Relaxed surfaces of NbV2O6 (P21)

Miller indices refer to the conventional cell with roughly a = 4.6 Å, b = 4.6 Å, c = 9.0 Å, beta = 90.2°. A slab's termination, or an adsorbate's site, needn't be the most stable one. Unless it was free, the lattice is the bulk crystal's, which may come from another functional.

A (110) slab (8 Nb, 48 O and 16 V atoms, net moment 24 μB), relaxed in r2SCAN with the first 30 atoms held:
72
Lattice="6.5614 0 0 0.0145 8.8252 0 0 0 27.2944" pbc="T T F"
Nb 5.767 0.808 12.041
O 0.5 2.211 12.008
O 4.414 2.203 12.011
V 2.473 2.348 12.025
V 5.72 3.759 12.026
V 2.468 5.042 12
O 0.503 5.14 12.012
O 4.394 5.131 12.016
V 5.75 6.453 12.035
O 4.464 8.05 12.016
O 0.465 8.056 12.014
Nb 2.488 7.993 12.051
O 2.45 0.743 13.299
O 2.452 3.658 13.342
O 2.454 6.588 13.343
O 5.733 0.748 14.017
O 5.737 3.667 13.951
O 5.737 6.594 13.977
Nb 2.488 0.803 15.321
O 1.135 2.198 15.292
O 3.782 2.206 15.289
V 5.755 2.343 15.306
V 2.441 3.754 15.307
V 5.751 5.037 15.28
O 1.114 5.125 15.296
O 3.785 5.135 15.293
V 2.471 6.447 15.316
O 1.185 8.044 15.297
Nb 5.77 7.987 15.332
O 3.747 8.05 15.295
O 5.725 0.728 7.472
O 5.731 3.613 7.516
O 5.736 6.487 7.514
O 1.186 2.162 8.515
O 3.708 2.159 8.513
V 5.727 2.264 8.513
O 3.683 8.048 8.51
Nb 5.738 8.029 8.547
O 1.23 8.051 8.512
O 1.162 5.117 8.603
O 3.741 5.113 8.6
V 5.73 5.082 8.754
V 2.452 6.451 8.836
Nb 2.445 0.755 8.865
V 2.45 3.735 8.855
O 5.729 0.716 10.021
O 5.729 3.722 10.002
O 5.733 6.58 10.052
O 2.457 3.653 10.643
O 2.449 0.76 10.712
O 2.455 6.605 10.663
O 5.73 0.762 16.614
O 5.737 3.65 16.663
O 5.737 6.603 16.663
O 2.453 0.724 17.301
O 2.453 3.709 17.308
O 2.457 6.58 17.284
Nb 5.728 0.753 18.47
V 5.732 3.732 18.461
V 5.736 6.435 18.516
V 2.452 5.063 18.573
O 0.47 5.105 18.714
O 4.438 5.108 18.713
O 0.434 2.153 18.806
O 4.466 2.156 18.807
V 2.45 2.254 18.81
Nb 2.46 8.007 18.803
O 0.408 8.051 18.81
O 4.511 8.054 18.811
O 2.452 3.607 19.806
O 2.457 6.486 19.835
O 2.446 0.724 19.856
